Relaxed structures from a DFT study of Ru(cyclo[CCHCHCHCH])(C2H5)(CO)2 adsorbed on Ru(0001)

They can include metastable forms and reference structures, such as a clean host or a free molecule. Learned potentials proposed many of the starting structures, and made any amorphous part.

A slab (C9H9O2Ru101), relaxed in rev-vdW-DF2 with the first 50 atoms held:
121
Lattice="13.5531 0 0 -6.7765 11.7373 0 0 0 25" pbc="T T F"
Ru 0 1.565 6
Ru 2.711 1.565 6
Ru 5.421 1.565 6
Ru 8.132 1.565 6
Ru 10.842 1.565 6
Ru -1.355 3.912 6
Ru 1.355 3.912 6
Ru 4.066 3.912 6
Ru 6.777 3.912 6
Ru 9.487 3.912 6
Ru -2.711 6.26 6
Ru 0 6.26 6
Ru 2.711 6.26 6
Ru 5.421 6.26 6
Ru 8.132 6.26 6
Ru -4.066 8.607 6
Ru -1.355 8.607 6
Ru 1.355 8.607 6
Ru 4.066 8.607 6
Ru 6.776 8.607 6
Ru -5.421 10.955 6
Ru -2.711 10.955 6
Ru 0 10.955 6
Ru 2.711 10.955 6
Ru 5.421 10.955 6
Ru 1.355 0.782 8.138
Ru 4.066 0.782 8.138
Ru 6.777 0.782 8.138
Ru 9.487 0.782 8.138
Ru 12.198 0.782 8.138
Ru 0 3.13 8.138
Ru 2.711 3.13 8.138
Ru 5.421 3.13 8.138
Ru 8.132 3.13 8.138
Ru 10.843 3.13 8.138
Ru -1.355 5.477 8.138
Ru 1.355 5.477 8.138
Ru 4.066 5.477 8.138
Ru 6.777 5.477 8.138
Ru 9.487 5.477 8.138
Ru -2.711 7.825 8.138
Ru 0 7.825 8.138
Ru 2.711 7.825 8.138
Ru 5.421 7.825 8.138
Ru 8.132 7.825 8.138
Ru -4.066 10.172 8.138
Ru -1.355 10.172 8.138
Ru 1.355 10.172 8.138
Ru 4.066 10.172 8.138
Ru 6.777 10.172 8.138
Ru 2.71 1.562 10.249
Ru 0.005 1.569 10.291
Ru 5.418 1.563 10.279
Ru 8.13 1.566 10.288
Ru 10.838 1.563 10.28
Ru -1.354 3.925 10.278
Ru 1.349 3.923 10.258
Ru 4.071 3.919 10.266
Ru 6.779 3.912 10.274
Ru 9.479 3.913 10.273
Ru -2.716 6.256 10.281
Ru 0.001 6.256 10.269
Ru 2.711 6.259 10.27
Ru 5.424 6.265 10.275
Ru 8.127 6.261 10.277
Ru -4.071 8.597 10.261
Ru -1.357 8.604 10.271
Ru 1.358 8.605 10.261
Ru 4.065 8.607 10.274
Ru 6.773 8.607 10.28
Ru -5.42 10.963 10.286
Ru -2.713 10.963 10.258
Ru 0.002 10.96 10.274
Ru 2.712 10.951 10.28
Ru 5.417 10.955 10.272
Ru 6.806 0.811 12.344
Ru 9.479 0.776 12.339
Ru 12.16 0.794 12.336
Ru 8.116 3.134 12.344
Ru 10.839 3.132 12.336
Ru 5.437 3.152 12.342
Ru -1.385 5.494 12.34
Ru 4.097 5.49 12.333
Ru 6.771 5.474 12.341
Ru 9.487 5.477 12.338
Ru 0.036 7.788 12.322
Ru 2.705 7.819 12.34
Ru 5.418 7.821 12.343
Ru 8.106 7.804 12.332
Ru 6.749 10.146 12.331
Ru -4.072 10.154 12.349
Ru 1.391 10.16 12.328
Ru 4.067 10.163 12.343
Ru 1.298 0.771 12.447
Ru -0.072 3.131 12.388
Ru 2.747 3.125 12.359
Ru 1.353 5.513 12.429
Ru -2.713 7.789 12.353
Ru -1.309 10.131 12.352
Ru 4.056 0.801 12.454
C 1.421 3.954 13.719
C 0.912 0.692 14.505
C -2.578 9.422 14.452
C -1.339 10.157 14.522
C -3.692 10.352 14.466
C -1.675 11.569 14.489
C -3.126 11.724 14.472
Ru 2.618 1.689 14.569
H -2.663 8.365 14.742
H 5.802 0.613 14.802
O 1.396 3.638 14.919
H -0.412 9.755 14.934
H -4.629 10.106 14.972
O 0.063 0.238 15.201
H 4.04 2.64 15.357
C 3.737 2.446 16.498
C 2.506 1.631 16.664
H 3.644 3.487 16.832
H 4.654 1.971 16.867
H 1.615 2.155 17.019
H 2.625 0.635 17.096

A slab (C9H9O2Ru101), relaxed in rev-vdW-DF2 with the first 50 atoms held:
121
Lattice="13.5531 0 0 -6.7765 11.7373 0 0 0 25" pbc="T T F"
Ru 0 1.565 6
Ru 2.711 1.565 6
Ru 5.421 1.565 6
Ru 8.132 1.565 6
Ru 10.842 1.565 6
Ru -1.355 3.912 6
Ru 1.355 3.912 6
Ru 4.066 3.912 6
Ru 6.777 3.912 6
Ru 9.487 3.912 6
Ru -2.711 6.26 6
Ru 0 6.26 6
Ru 2.711 6.26 6
Ru 5.421 6.26 6
Ru 8.132 6.26 6
Ru -4.066 8.607 6
Ru -1.355 8.607 6
Ru 1.355 8.607 6
Ru 4.066 8.607 6
Ru 6.776 8.607 6
Ru -5.421 10.955 6
Ru -2.711 10.955 6
Ru 0 10.955 6
Ru 2.711 10.955 6
Ru 5.421 10.955 6
Ru 1.355 0.782 8.138
Ru 4.066 0.782 8.138
Ru 6.777 0.782 8.138
Ru 9.487 0.782 8.138
Ru 12.198 0.782 8.138
Ru 0 3.13 8.138
Ru 2.711 3.13 8.138
Ru 5.421 3.13 8.138
Ru 8.132 3.13 8.138
Ru 10.843 3.13 8.138
Ru -1.355 5.477 8.138
Ru 1.355 5.477 8.138
Ru 4.066 5.477 8.138
Ru 6.777 5.477 8.138
Ru 9.487 5.477 8.138
Ru -2.711 7.825 8.138
Ru 0 7.825 8.138
Ru 2.711 7.825 8.138
Ru 5.421 7.825 8.138
Ru 8.132 7.825 8.138
Ru -4.066 10.172 8.138
Ru -1.355 10.172 8.138
Ru 1.355 10.172 8.138
Ru 4.066 10.172 8.138
Ru 6.777 10.172 8.138
Ru 1.369 8.591 10.25
Ru -0.003 1.559 10.279
Ru 2.696 1.571 10.262
Ru 5.43 1.566 10.261
Ru 8.122 1.558 10.287
Ru 10.848 1.572 10.272
Ru -1.361 3.909 10.277
Ru 1.348 3.916 10.279
Ru 4.062 3.915 10.275
Ru 6.783 3.909 10.277
Ru 9.487 3.91 10.283
Ru -2.709 6.261 10.273
Ru 0.013 6.258 10.281
Ru 2.714 6.264 10.271
Ru 5.421 6.263 10.263
Ru 8.132 6.267 10.28
Ru -4.071 8.602 10.275
Ru -1.354 8.614 10.275
Ru 4.062 8.609 10.272
Ru 6.779 8.605 10.275
Ru -5.421 10.953 10.27
Ru -2.711 10.952 10.266
Ru -0.003 10.958 10.26
Ru 2.717 10.954 10.267
Ru 5.426 10.956 10.269
Ru 1.318 0.765 12.328
Ru 4.032 0.775 12.34
Ru 12.216 0.776 12.333
Ru 0.001 3.131 12.336
Ru 10.846 3.14 12.337
Ru 8.167 3.171 12.333
Ru 1.353 5.449 12.34
Ru -1.356 5.473 12.336
Ru 4.059 5.523 12.328
Ru 6.787 5.505 12.33
Ru 9.487 5.481 12.338
Ru -2.713 7.821 12.338
Ru 5.415 7.821 12.342
Ru 8.127 7.831 12.346
Ru -4.075 10.146 12.331
Ru 4.129 10.165 12.328
Ru 6.784 10.17 12.34
Ru 9.541 0.808 12.374
Ru 2.677 3.142 12.359
Ru 5.412 3.177 12.354
Ru -0.054 7.778 12.379
Ru 2.734 7.798 12.443
Ru -1.383 10.157 12.37
Ru 1.366 10.185 12.399
Ru 6.742 0.767 12.524
C 1.395 8.602 13.741
C 1.501 11.544 14.022
C 4.007 2.385 14.427
C 5.662 0.703 14.526
C 4.211 0.949 14.482
C 6.308 2.016 14.54
C 5.287 3.052 14.52
O 9.199 0.433 14.569
Ru -0.161 10.686 14.555
H 3.058 2.875 14.702
H 3.483 0.271 14.932
H 7.318 2.195 14.916
O 0.984 8.673 14.912
H 5.414 4.041 14.963
H -2.966 9.169 15.493
H -1.546 8.111 15.654
C -2.086 8.95 16.118
C -1.201 10.179 16.303
H -1.756 11.022 16.735
H -0.332 9.958 16.953
H -2.461 8.596 17.096

A slab (C9H9O2Ru101), relaxed in rev-vdW-DF2 with the first 50 atoms held:
121
Lattice="13.5531 0 0 -6.7765 11.7373 0 0 0 25" pbc="T T F"
Ru 0 1.565 6
Ru 2.711 1.565 6
Ru 5.421 1.565 6
Ru 8.132 1.565 6
Ru 10.842 1.565 6
Ru -1.355 3.912 6
Ru 1.355 3.912 6
Ru 4.066 3.912 6
Ru 6.777 3.912 6
Ru 9.487 3.912 6
Ru -2.711 6.26 6
Ru 0 6.26 6
Ru 2.711 6.26 6
Ru 5.421 6.26 6
Ru 8.132 6.26 6
Ru -4.066 8.607 6
Ru -1.355 8.607 6
Ru 1.355 8.607 6
Ru 4.066 8.607 6
Ru 6.776 8.607 6
Ru -5.421 10.955 6
Ru -2.711 10.955 6
Ru 0 10.955 6
Ru 2.711 10.955 6
Ru 5.421 10.955 6
Ru 1.355 0.782 8.138
Ru 4.066 0.782 8.138
Ru 6.777 0.782 8.138
Ru 9.487 0.782 8.138
Ru 12.198 0.782 8.138
Ru 0 3.13 8.138
Ru 2.711 3.13 8.138
Ru 5.421 3.13 8.138
Ru 8.132 3.13 8.138
Ru 10.843 3.13 8.138
Ru -1.355 5.477 8.138
Ru 1.355 5.477 8.138
Ru 4.066 5.477 8.138
Ru 6.777 5.477 8.138
Ru 9.487 5.477 8.138
Ru -2.711 7.825 8.138
Ru 0 7.825 8.138
Ru 2.711 7.825 8.138
Ru 5.421 7.825 8.138
Ru 8.132 7.825 8.138
Ru -4.066 10.172 8.138
Ru -1.355 10.172 8.138
Ru 1.355 10.172 8.138
Ru 4.066 10.172 8.138
Ru 6.777 10.172 8.138
Ru 9.491 3.88 10.243
Ru 8.112 6.247 10.223
Ru 0.011 6.258 10.247
Ru 0.003 1.567 10.28
Ru 2.713 1.571 10.273
Ru 5.42 1.566 10.274
Ru 8.136 1.573 10.276
Ru 10.835 1.565 10.268
Ru -1.359 3.908 10.278
Ru 1.36 3.911 10.278
Ru 4.066 3.91 10.274
Ru 6.78 3.916 10.285
Ru -2.707 6.268 10.261
Ru 2.714 6.261 10.277
Ru 5.427 6.26 10.274
Ru -4.065 8.602 10.278
Ru -1.362 8.615 10.273
Ru 1.358 8.61 10.272
Ru 4.065 8.606 10.277
Ru 6.769 8.62 10.257
Ru -5.419 10.96 10.282
Ru -2.714 10.953 10.3
Ru -0.003 10.956 10.274
Ru 2.709 10.956 10.28
Ru 5.422 10.959 10.274
Ru 1.352 0.809 12.338
Ru 4.08 0.802 12.338
Ru 6.782 0.791 12.34
Ru 9.487 0.752 12.344
Ru 12.189 0.797 12.337
Ru -0.001 3.093 12.336
Ru 2.711 3.141 12.345
Ru 5.431 3.129 12.34
Ru -1.314 5.476 12.347
Ru 1.398 5.453 12.348
Ru 4.077 5.482 12.338
Ru 9.466 5.51 12.318
Ru 2.753 7.838 12.327
Ru 5.417 7.826 12.338
Ru -1.34 10.221 12.34
Ru 1.371 10.2 12.329
Ru 4.068 10.18 12.338
Ru 6.731 10.199 12.324
Ru 8.101 3.126 12.43
Ru 10.857 3.115 12.412
Ru 6.747 5.508 12.353
Ru 0.044 7.838 12.37
Ru 8.085 7.849 12.395
Ru -4.079 10.207 12.389
Ru -2.677 7.794 12.493
C 9.5 3.968 13.736
C -4.647 8.527 14.131
C -1.318 5.837 14.486
C -0.009 6.465 14.489
Ru 9.191 6.651 14.521
C -2.316 6.928 14.478
C -0.153 7.896 14.545
C -1.589 8.179 14.535
O -4.431 9.662 14.577
H 0.919 5.941 14.757
O 9.503 4.324 14.927
H -1.506 4.864 14.943
H -2.01 9.119 14.901
H 0.593 8.56 14.98
H 7.2 5.356 15.794
H 6.834 7.145 15.809
C 7.603 6.371 15.871
H -3.846 6.788 16.44
C 8.667 6.571 16.907
H 8.871 5.675 17.507
H 8.511 7.459 17.533
